Relaxed point defects in Lu6WHf2C8 (P-31m)

Each is one defect in a periodic cell, named by the atoms that it adds and removes. Nearby atoms may have rearranged, and its site needn't be the most stable one. Unless it was free, the lattice is the bulk crystal's, which may come from another functional.

One interstitial He atom (C8HeHf2Lu6W), relaxed in r2SCAN with the lattice free:
18
Lattice="2.913 5.0454 0 0 -10.0908 0 -2.913 -5.0454 -8.3816" pbc="T T T"
C 0 -6.727 -8.245
C 0 -3.364 -8.245
He 0 0 -8.094
Lu -1.061 -8.253 -6.762
Lu -0.791 -5.045 -6.762
Lu -1.061 -1.838 -6.762
C -1.824 -10.091 -5.338
C 0.912 -1.58 -5.338
C 0.912 1.58 -5.338
W 0 0 -4.217
Hf 0 -6.727 -4.069
Hf 0 -3.364 -4.069
C -0.947 -8.45 -2.819
C -0.947 -1.641 -2.819
C 1.894 0 -2.819
Lu 0.833 -5.045 -1.439
Lu 1.04 -1.801 -1.439
Lu 1.04 1.801 -1.439
